Relaxed crystal structures

LiCd2InSe4 (Cm), relaxed in r2SCAN:
{"group": "Cm", "cell": {"a": 15.76, "b": 4.264, "c": 7.446, "beta": 117.94}, "sites": [["Li", "2a", 0, 0, 0], ["Cd", "2a", 0.2475, 0, 0.8895], ["Cd", "2a", 0.7484, 0, 0.4197], ["In", "2a", 0.5003, 0, 0.4696], ["Se", "2a", 0.0543, 0, 0.7112], ["Se", "2a", 0.312, 0, 0.2962], ["Se", "2a", 0.5602, 0, 0.2056], ["Se", "2a", 0.8191, 0, 0.8119]]}

CuMg2InS4 (I-42m), relaxed in r2SCAN:
{"group": "I-42m", "cell": {"a": 5.609, "c": 11.159}, "sites": [["Cu", "2a", 0, 0, 0], ["Mg", "4d", 0, 0.5, 0.25], ["In", "2b", 0, 0, 0.5], ["S", "8i", 0.2385, 0.2385, 0.1223]]}

CuMg2InS4 (Pmn21), relaxed in r2SCAN:
{"group": "Pmn2_1", "cell": {"a": 7.942, "b": 6.845, "c": 6.468}, "sites": [["Cu", "2a", 0, 0.8309, 0], ["In", "2a", 0, 0.165, 0.4981], ["Mg", "4b", 0.2496, 0.3306, -0.0024], ["S", "2a", 0, 0.8291, 0.3581], ["S", "2a", 0, 0.1535, 0.882], ["S", "4b", 0.261, 0.3298, 0.3773]]}

Li3CuMg8In4S16 (Cm), relaxed in r2SCAN:
{"group": "Cm", "cell": {"a": 13.846, "b": 16.083, "c": 9.491, "beta": 136.87}, "sites": [["Cu", "2a", 0.4181, 0, 0.0027], ["Li", "2a", 0.9132, 0, -0.0065], ["Li", "4b", 0.3304, 0.2501, 0.4962], ["In", "2a", 0.333, 0, 0.5007], ["In", "2a", 0.8316, 0, 0.4965], ["In", "4b", 0.9149, 0.2506, 0.9983], ["Mg", "4b", 0.1663, 0.1242, -0.0025], ["Mg", "4b", 0.6628, 0.125, -0.0025], ["Mg", "4b", 0.5809, 0.1243, 0.4946], ["Mg", "4b", 0.0843, 0.1235, 0.5002], ["S", "2a", 0.597, 0, 0.3618], ["S", "2a", 0.1003, 0, 0.3688], ["S", "4b", 0.5206, 0.2509, 0.873], ["S", "2a", 0.5191, 0, 0.8838], ["S", "2a", 0.0225, 0, 0.878], ["S", "4b", 0.6051, 0.2504, 0.3802], ["S", "4b", 0.3541, 0.1258, 0.3754], ["S", "4b", 0.8551, 0.1262, 0.3757], ["S", "4b", 0.7678, 0.1245, 0.8728], ["S", "4b", 0.2769, 0.1191, 0.8804]]}

Cu2InBSe4 (I-4), relaxed in r2SCAN:
{"group": "I-4", "cell": {"a": 5.515, "c": 10.827}, "sites": [["Cu", "2a", 0, 0, 0], ["Cu", "2c", 0, 0.5, 0.25], ["In", "2b", 0, 0, 0.5], ["B", "2d", 0, 0.5, 0.75], ["Se", "8g", 0.2059, 0.2615, 0.8579]]}

Cu2InBSe4 (I-42m), relaxed in r2SCAN:
{"group": "I-42m", "cell": {"a": 5.527, "c": 10.678}, "sites": [["B", "2a", 0, 0, 0], ["In", "2b", 0, 0, 0.5], ["Cu", "4d", 0, 0.5, 0.25], ["Se", "8i", 0.2076, 0.2076, 0.1237]]}

ZnIn4P4S (R3m), relaxed in r2SCAN:
{"group": "R3m", "cell": {"a": 4.128, "c": 50.212}, "sites": [["Zn", "3a", 0, 0, 0], ["In", "3a", 0, 0, 0.1999], ["In", "3a", 0, 0, 0.3965], ["In", "3a", 0, 0, 0.6014], ["In", "3a", 0, 0, 0.7982], ["P", "3a", 0, 0, 0.0461], ["P", "3a", 0, 0, 0.2512], ["P", "3a", 0, 0, 0.4477], ["P", "3a", 0, 0, 0.8494], ["S", "3a", 0, 0, 0.6514]]}

LiCd2InSe4 (Pmn21), relaxed in r2SCAN:
{"group": "Pmn2_1", "cell": {"a": 8.577, "b": 7.386, "c": 6.969}, "sites": [["Li", "2a", 0, 0.8377, 0], ["In", "2a", 0, 0.1702, 0.5021], ["Cd", "4b", 0.2518, 0.3306, 0.0027], ["Se", "2a", 0, 0.842, 0.3669], ["Se", "2a", 0, 0.161, 0.875], ["Se", "4b", 0.2536, 0.3275, 0.3849]]}
